Relaxed structures: I41md TaAs(001) on I4/mmm NbGa3(001)

5 cells of TaAs(001) on 4 of NbGa3(001), with [120] along [100]; the film is strained by −1.7% and −1.7% in the plane and +1.7% along its normal. The learned potential PET-MAD placed the film on the substrate, for up to three pairs of terminations. DFT then relaxed up to 6 Å on each side of the interface, with the rest of the substrate held and the rest of the film rigid, and the same atoms of each slab alone.

The interface (20 As, 36 Ga, 12 Nb and 20 Ta atoms), relaxed in r2SCAN+rVV10:
88
Lattice="7.5579 0 0 0 7.5579 0 0 0 38.4" pbc="T T F"
Ga 1.885 0.005 7.615
Ga 5.664 0.005 7.615
Ga 0.001 1.897 7.628
Ga 3.78 1.897 7.628
Ga 1.885 3.784 7.615
Ga 5.664 3.784 7.615
Ga 0.001 5.676 7.628
Ga 3.78 5.676 7.628
Ga 1.895 1.889 9.787
Ga 5.674 1.889 9.787
Ga 1.895 5.668 9.787
Ga 5.674 5.668 9.787
Nb 0.003 3.777 9.949
Nb 3.782 3.777 9.949
Nb 0.003 7.556 9.949
Nb 3.782 7.556 9.949
Ga 1.891 0.002 12.048
Ga 5.67 0.002 12.048
Ga 0.003 1.89 12.048
Ga 3.782 1.89 12.048
Ga 1.891 3.781 12.048
Ga 5.67 3.781 12.048
Ga 0.003 5.669 12.048
Ga 3.782 5.669 12.048
Ga 3.786 0.003 14.238
Ga 7.556 0.001 14.239
Nb 5.671 1.888 14.249
Ga 3.786 3.775 14.24
Ga 7.556 3.773 14.238
Nb 1.892 5.667 14.235
Nb 1.892 1.889 14.273
Nb 5.671 5.667 14.273
Ga 1.893 0.055 16.406
Ga 1.89 3.721 16.406
Ga 3.843 5.667 16.413
Ga 7.499 5.667 16.411
Ga 5.642 0.034 16.479
Ga 3.809 1.917 16.47
Ga 7.532 1.859 16.469
Ga 5.7 3.743 16.479
Ga 1.891 5.667 18.313
Nb 3.749 0.032 18.6
Nb 0.035 3.742 18.6
Nb 3.803 3.823 18.605
Nb 7.539 7.511 18.6
Ga 1.892 1.887 18.821
Ga 5.673 5.666 18.872
Ga 5.671 1.886 19.252
Ta 1.891 5.663 20.908
Ta 0.386 1.17 21.014
Ta 3.399 2.597 21.015
Ta 6.368 4.157 21.031
Ta 4.973 7.168 21.031
As 2.654 0.316 21.951
As 5.671 1.884 22.049
As 1.13 3.451 21.951
As 4.105 4.902 21.97
As 7.235 6.423 21.971
Ta 5.67 5.662 23.933
Ta 4.139 1.107 23.954
Ta 7.203 2.659 23.954
Ta 2.635 4.149 23.951
Ta 1.148 7.176 23.951
As 6.424 0.372 24.951
As 1.892 1.883 24.96
As 4.918 3.394 24.951
As 0.377 4.915 24.959
As 3.407 6.409 24.959
Ta 2.648 0.372 26.92
Ta 5.671 1.883 26.92
Ta 1.136 3.395 26.92
Ta 4.16 4.907 26.92
Ta 7.183 6.418 26.92
As 0.382 1.128 27.929
As 3.405 2.639 27.929
As 6.428 4.151 27.929
As 1.893 5.662 27.929
As 4.916 7.174 27.929
Ta 6.431 0.37 29.945
Ta 1.896 1.882 29.945
Ta 4.92 3.394 29.945
Ta 0.385 4.905 29.945
Ta 3.408 6.417 29.945
As 4.159 1.125 30.92
As 7.182 2.636 30.92
As 2.648 4.148 30.92
As 5.671 5.66 30.92
As 1.136 7.171 30.92

The strained slab of I41md TaAs(001) alone (20 As and 20 Ta atoms), relaxed in r2SCAN+rVV10:
40
Lattice="7.5579 0 0 0 7.5579 0 0 0 23.04" pbc="T T F"
Ta 0.377 1.117 6.53
Ta 3.406 2.634 6.532
Ta 6.43 4.149 6.533
Ta 1.886 5.655 6.532
Ta 4.923 7.173 6.53
As 2.649 0.365 7.377
As 5.673 1.882 7.383
As 1.137 3.385 7.38
As 4.159 4.905 7.377
As 7.183 6.413 7.388
Ta 4.16 1.122 9.366
Ta 7.184 2.634 9.368
Ta 2.649 4.145 9.364
Ta 5.671 5.656 9.368
Ta 1.138 7.168 9.368
As 6.428 0.366 10.374
As 1.894 1.878 10.373
As 4.915 3.389 10.373
As 0.382 4.901 10.373
As 3.404 6.412 10.373
Ta 2.649 0.366 12.331
Ta 5.672 1.878 12.331
Ta 1.137 3.389 12.331
Ta 4.161 4.901 12.331
Ta 7.184 6.412 12.331
As 0.383 1.122 13.341
As 3.406 2.634 13.341
As 6.429 4.145 13.341
As 1.894 5.657 13.341
As 4.917 7.168 13.341
Ta 6.432 0.365 15.356
Ta 1.897 1.876 15.356
Ta 4.921 3.388 15.356
Ta 0.386 4.899 15.356
Ta 3.409 6.411 15.356
As 4.16 1.119 16.332
As 7.184 2.631 16.332
As 2.649 4.142 16.332
As 5.672 5.654 16.332
As 1.137 7.165 16.332

The interface (20 As, 36 Ga, 12 Nb and 20 Ta atoms), relaxed in r2SCAN+rVV10:
88
Lattice="7.5579 0 0 0 7.5579 0 0 0 38.4" pbc="T T F"
Ga 0.009 3.773 7.466
Ga 3.788 3.773 7.466
Ga 0.009 7.551 7.466
Ga 3.788 7.551 7.466
Nb 1.894 1.888 7.941
Nb 5.673 1.888 7.941
Nb 1.894 5.667 7.941
Nb 5.673 5.667 7.941
Ga 1.894 -0.001 9.975
Ga 5.673 -0.001 9.975
Ga 0.004 1.89 9.976
Ga 3.783 1.89 9.976
Ga 1.894 3.778 9.975
Ga 5.673 3.778 9.975
Ga 0.004 5.669 9.976
Ga 3.783 5.669 9.976
Ga 1.893 1.888 12.091
Ga 5.672 1.888 12.091
Ga 1.893 5.667 12.091
Ga 5.672 5.667 12.091
Nb 0.002 -0.001 12.229
Nb 3.781 -0.001 12.229
Nb 0.002 3.778 12.229
Nb 3.781 3.778 12.229
Ga 1.896 0.006 14.36
Ga 3.79 1.895 14.358
Ga 7.554 1.892 14.355
Ga 1.902 3.769 14.358
Ga 5.664 3.786 14.357
Ga 0.011 5.663 14.356
Ga 3.776 5.66 14.358
Ga 5.671 7.549 14.36
Ga 3.785 -0.001 16.643
Nb 1.87 1.905 16.559
Nb 5.658 1.864 16.558
Ga 0.006 3.778 16.638
Nb 5.693 5.644 16.56
Nb 1.915 5.69 16.559
Ga 0.004 7.552 16.672
Ga 3.784 3.773 16.788
Ga 1.863 0.408 18.835
Ga 7.161 1.837 18.829
Ga 4.275 1.872 18.844
Ga 1.892 3.286 18.845
Ga 5.687 4.252 18.843
Ga 0.427 5.704 18.835
Ga 3.31 5.674 18.844
Ga 5.719 7.133 18.839
Ta 0.016 7.546 20.976
Ta 3.03 1.495 21.132
Ta 6.044 2.981 21.119
Ta 1.548 4.554 21.12
Ta 4.564 6.035 21.133
As 5.312 0.728 22.087
As 0.764 2.258 22.07
As 3.796 3.765 22.1
As 6.83 5.274 22.072
As 2.281 6.805 22.087
Ta 6.825 1.499 24.06
Ta 2.282 3.002 24.055
Ta 5.313 4.526 24.055
Ta 0.77 6.03 24.06
Ta 3.797 7.543 24.061
As 1.529 0.741 25.07
As 4.555 2.254 25.067
As 0.018 3.764 25.067
As 3.04 5.275 25.067
As 6.066 6.788 25.07
Ta 5.31 0.742 27.035
Ta 0.775 2.253 27.035
Ta 3.798 3.765 27.035
Ta 6.821 5.276 27.035
Ta 2.287 6.788 27.035
As 3.043 1.497 28.044
As 6.066 3.009 28.044
As 1.532 4.521 28.044
As 4.555 6.032 28.044
As 0.02 7.544 28.044
Ta 1.535 0.74 30.06
Ta 4.558 2.252 30.06
Ta 0.023 3.763 30.06
Ta 3.047 5.275 30.06
Ta 6.07 6.787 30.06
As 6.821 1.495 31.035
As 2.286 3.006 31.035
As 5.31 4.518 31.035
As 0.775 6.029 31.035
As 3.798 7.541 31.035
